Relaxed structures from a DFT study of these cases:
- hexanethiol adsorbed on amorphous Si3N4 with 4.3 NH2 and 4.3 NH per nm²
- the reaction NH2* + HexSH → C6H13S* + NH3 (HexSH = hexanethiol) on amorphous Si3N4 with 4.3 NH2 and 4.3 NH per nm²
- the reaction HexSH → C6H13S* + H* (by S-H scission, opening one of the surface's Si-N bonds; HexSH = hexanethiol) on amorphous Si3N4 with 4.3 NH2 and 4.3 NH per nm²

They can include metastable forms and reference structures, such as a clean host or a free molecule. Learned potentials proposed many of the starting structures, and made any amorphous part.

A slab (H28N46Si31), relaxed in r2SCAN+rVV10 with the first 39 atoms held:
105
Lattice="10.7284 0 0 0.5929 10.8538 0 0 0 32.5" pbc="T T F"
H 2.188 4.547 6
H 5.754 2.33 6.18
H 10.494 4.26 6.169
H 3.997 7.335 6.398
H 6.981 8.052 6.418
H 3.483 2.948 6.589
H 6.258 10.457 6.727
H 5.228 4.858 6.786
Si 1.007 4.578 6.898
H 1.956 8.568 7.009
H 10.335 1.802 7.178
N 3.734 6.919 7.282
Si 5.192 1.868 7.478
N 3.711 2.662 7.536
N 8.811 6.255 7.483
H 2.967 10.382 7.474
N 5.474 0.144 7.553
H 8.732 0.884 7.606
H 11.187 8.916 7.608
N 0.959 6.191 7.706
Si 7.428 7.49 7.714
N 8.138 0.096 7.828
Si 4.791 5.75 7.882
Si 2.231 7.385 7.867
N 10.335 8.554 8.019
N 1.193 3.546 8.276
Si 10.277 6.88 8.401
N 3.258 10.443 8.433
Si 10.619 2.415 8.501
N 6.178 6.616 8.522
Si 6.696 0.455 8.708
N 6.376 2.136 8.84
Si 2.89 3.427 8.774
Si 9.291 9.658 8.783
Si 8.696 4.95 8.914
N 7.897 8.588 8.904
N 9.094 3.269 8.985
N 3.942 4.813 9.137
N 2.371 7.853 9.543
Si 2.262 0.796 9.616
N 0.541 1.138 9.56
Si 3.485 9.262 9.629
Si 7.499 3.027 9.84
N 9.797 5.968 9.784
N 7.277 4.74 9.897
N 3.079 2.261 9.997
N 4.979 8.625 9.997
Si 6.638 8.918 10.039
Si 6.423 6.199 10.215
N 7.103 10.531 10.344
N 9.649 10.524 10.317
Si 3.923 5.091 10.825
N 3.427 10.56 10.807
Si 10.533 0.268 10.904
Si 1.963 7.063 11.103
N 7.035 7.588 11.097
N 5.012 6.282 11.249
N 2.299 5.338 11.285
Si 10.028 5.745 11.44
N 7.796 2.451 11.458
Si 8.427 10.34 11.508
Si 3.658 2.449 11.622
N 4.644 3.789 11.594
Si 4.7 7.944 11.612
N 0.963 9.672 11.605
N 10.51 4.111 11.792
N 11.107 7.046 11.76
N 3.034 7.985 12.144
N 4.74 1.268 12.247
N 10.507 1.353 12.277
Si 9.449 2.754 12.274
Si 4.374 10.704 12.267
Si 1.428 4.239 12.369
Si 10.635 8.571 12.419
N 8.958 8.861 12.37
Si 6.455 1.771 12.543
H 5.113 4.003 12.47
N 8.734 6.032 12.523
Si 7.915 7.513 12.542
N 2.227 2.711 12.578
N 5.262 9.276 12.583
Si 2.141 9.359 12.834
N 7.39 0.386 12.901
H 8.512 5.302 13.188
Si 1.308 1.402 13.276
N 2.939 10.813 13.315
H 5.759 9.119 13.453
H 7.856 10.665 13.721
N 6.213 2.891 13.819
N 9.062 3.204 13.914
N 0.857 8.805 13.873
N 1.3 4.842 14.001
N 7.025 7.638 14.031
H 0.964 5.795 14.069
H 7.024 3.354 14.207
H 6.37 6.893 14.233
H 9.845 3.718 14.31
H 8.87 2.413 14.518
H 5.483 2.699 14.488
H 2.154 4.762 14.541
H 0.968 8.128 14.614
H 7.613 7.773 14.844
N 1.024 1.763 14.919
H 0.743 2.692 15.187
H 0.635 1.05 15.517

A slab (C6H39N45SSi31), relaxed in r2SCAN+rVV10 with the first 39 atoms held:
122
Lattice="10.7284 0 0 0.5929 10.8538 0 0 0 32.5" pbc="T T F"
H 2.188 4.547 6
H 5.754 2.33 6.18
H 10.494 4.26 6.169
H 3.997 7.335 6.398
H 6.981 8.052 6.418
H 3.483 2.948 6.589
H 6.258 10.457 6.727
H 5.228 4.858 6.786
Si 1.007 4.578 6.898
H 1.956 8.568 7.009
H 10.335 1.802 7.178
N 3.734 6.919 7.282
Si 5.192 1.868 7.478
N 3.711 2.662 7.536
N 8.811 6.255 7.483
H 2.967 10.382 7.474
N 5.474 0.144 7.553
H 8.732 0.884 7.606
H 11.187 8.916 7.608
N 0.959 6.191 7.706
Si 7.428 7.49 7.714
N 8.138 0.096 7.828
Si 4.791 5.75 7.882
Si 2.231 7.385 7.867
N 10.335 8.554 8.019
N 1.193 3.546 8.276
Si 10.277 6.88 8.401
N 3.258 10.443 8.433
Si 10.619 2.415 8.501
N 6.178 6.616 8.522
Si 6.696 0.455 8.708
N 6.376 2.136 8.84
Si 2.89 3.427 8.774
Si 9.291 9.658 8.783
Si 8.696 4.95 8.914
N 7.897 8.588 8.904
N 9.094 3.269 8.985
N 3.942 4.813 9.137
N 2.371 7.853 9.543
Si 2.263 0.795 9.618
N 0.541 1.139 9.564
Si 3.486 9.259 9.627
Si 7.498 3.028 9.841
N 9.792 5.973 9.783
N 7.275 4.74 9.893
N 3.077 2.263 10.003
N 4.98 8.622 9.994
Si 6.637 8.919 10.037
Si 6.423 6.198 10.215
N 7.101 10.532 10.345
N 9.647 10.526 10.314
Si 3.92 5.088 10.825
N 3.431 10.556 10.806
Si 10.528 0.27 10.902
Si 1.967 7.057 11.097
N 7.022 7.595 11.106
N 5.012 6.277 11.246
N 2.294 5.335 11.269
Si 10.03 5.742 11.436
N 7.792 2.459 11.461
Si 8.427 10.338 11.508
Si 3.646 2.448 11.634
N 4.629 3.789 11.611
Si 4.711 7.939 11.611
N 0.963 9.676 11.605
N 10.516 4.108 11.769
N 0.384 7.042 11.757
N 3.04 7.982 12.136
N 4.737 1.271 12.258
N 10.489 1.356 12.28
Si 9.445 2.773 12.275
Si 4.38 10.704 12.261
Si 1.43 4.246 12.372
Si 10.639 8.567 12.413
N 8.965 8.859 12.361
H 5.099 4.01 12.485
N 8.723 6.022 12.505
Si 7.923 7.511 12.54
Si 6.458 1.775 12.551
N 2.205 2.696 12.587
N 5.25 9.273 12.594
Si 2.145 9.35 12.823
N 7.382 0.38 12.895
H 8.561 5.324 13.22
Si 1.277 1.38 13.262
N 2.932 10.818 13.303
H 5.826 9.133 13.418
H 7.918 10.695 13.746
N 6.228 2.889 13.829
N 9.091 3.235 13.913
N 0.867 8.786 13.866
N 1.334 4.884 13.975
N 7.059 7.662 14.039
H 1.25 5.886 14.069
H 7.04 3.363 14.205
H 9.87 3.763 14.302
H 6.428 6.911 14.293
H 8.916 2.459 14.542
H 5.5 2.714 14.504
H 1.992 4.514 14.645
H 0.977 8.093 14.592
H 4.311 6.392 14.801
H 7.659 7.856 14.831
H 4.103 8.886 15.18
S 0.815 1.77 15.341
H 3.501 0.522 15.488
H 1.798 10.284 15.635
C 4.282 6.204 15.88
H 4.938 5.359 16.101
H 3.259 5.897 16.116
C 1.501 0.307 16.206
C 3.866 8.672 16.23
H 2.798 8.426 16.257
C 3.002 0.356 16.447
H 5.728 7.662 16.559
C 4.66 7.45 16.672
H 3.238 1.211 17.088
C 4.131 9.919 17.072
H 0.959 0.284 17.155
H 5.213 10.027 17.214
H 4.499 7.269 17.741
H 3.706 9.779 18.074

A slab (C6H39N45SSi31), relaxed in r2SCAN+rVV10 with the first 39 atoms held:
122
Lattice="10.7284 0 0 0.5929 10.8538 0 0 0 32.5" pbc="T T F"
H 2.188 4.547 6
H 5.754 2.33 6.18
H 10.494 4.26 6.169
H 3.997 7.335 6.398
H 6.981 8.052 6.418
H 3.483 2.948 6.589
H 6.258 10.457 6.727
H 5.228 4.858 6.786
Si 1.007 4.578 6.898
H 1.956 8.568 7.009
H 10.335 1.802 7.178
N 3.734 6.919 7.282
Si 5.192 1.868 7.478
N 3.711 2.662 7.536
N 8.811 6.255 7.483
H 2.967 10.382 7.474
N 5.474 0.144 7.553
H 8.732 0.884 7.606
H 11.187 8.916 7.608
N 0.959 6.191 7.706
Si 7.428 7.49 7.714
N 8.138 0.096 7.828
Si 4.791 5.75 7.882
Si 2.231 7.385 7.867
N 10.335 8.554 8.019
N 1.193 3.546 8.276
Si 10.277 6.88 8.401
N 3.258 10.443 8.433
Si 10.619 2.415 8.501
N 6.178 6.616 8.522
Si 6.696 0.455 8.708
N 6.376 2.136 8.84
Si 2.89 3.427 8.774
Si 9.291 9.658 8.783
Si 8.696 4.95 8.914
N 7.897 8.588 8.904
N 9.094 3.269 8.985
N 3.942 4.813 9.137
N 2.371 7.853 9.543
Si 2.256 0.797 9.613
N 0.535 1.142 9.568
Si 3.474 9.261 9.637
Si 7.495 3.03 9.848
N 9.786 5.981 9.785
N 7.278 4.748 9.903
N 3.074 2.263 10
N 4.975 8.639 9.987
Si 6.623 8.932 10.007
Si 6.405 6.201 10.217
N 7.101 10.533 10.341
N 9.65 10.523 10.305
Si 3.92 5.074 10.826
N 3.401 10.563 10.809
Si 10.527 0.265 10.904
Si 2.004 7.062 11.109
N 6.93 7.643 11.149
N 4.996 6.269 11.226
N 2.303 5.33 11.28
Si 10.044 5.75 11.437
N 7.782 2.457 11.47
Si 8.433 10.294 11.487
Si 3.638 2.439 11.632
N 4.632 3.774 11.616
Si 4.792 7.943 11.627
N 0.957 9.67 11.611
N 10.514 4.107 11.756
N 0.414 7.032 11.758
N 3.084 8.009 12.137
N 4.718 1.249 12.244
N 10.464 1.35 12.286
Si 9.438 2.782 12.269
N 8.969 8.814 12.303
Si 4.33 10.7 12.273
Si 1.426 4.243 12.372
Si 10.64 8.545 12.405
Si 6.436 1.739 12.538
H 5.081 4.012 12.495
N 8.753 6.041 12.523
N 2.193 2.687 12.582
Si 7.894 7.493 12.563
N 5.224 9.286 12.692
Si 2.136 9.337 12.834
H 6.186 9.579 12.842
N 7.262 0.265 12.862
H 8.448 5.261 13.095
Si 1.257 1.38 13.269
N 2.901 10.816 13.314
H 7.631 0.019 13.768
N 6.244 2.802 13.853
N 9.083 3.27 13.898
N 0.854 8.77 13.866
N 1.314 4.864 13.978
N 6.982 7.423 14.002
H 1.19 5.861 14.081
H 7.016 3.363 14.187
H 9.863 3.805 14.278
H 6.241 8.056 14.256
H 5.498 2.665 14.515
H 8.889 2.522 14.554
H 1.987 4.516 14.645
H 0.957 8.079 14.595
H 7.372 6.946 14.799
H 4.451 6.32 14.908
H 4.173 8.88 15.209
S 0.789 1.773 15.342
H 3.479 0.524 15.499
H 1.777 10.286 15.634
C 4.26 6.192 15.977
H 3.199 5.956 16.099
C 1.474 0.309 16.207
H 2.801 8.446 16.21
C 3.872 8.679 16.245
H 4.833 5.327 16.319
C 2.973 0.362 16.455
H 5.693 7.636 16.711
C 4.613 7.451 16.759
H 3.203 1.22 17.094
C 4.1 9.93 17.091
H 0.927 0.282 17.154
H 5.176 10.05 17.264
H 4.381 7.304 17.82
H 3.649 9.785 18.081
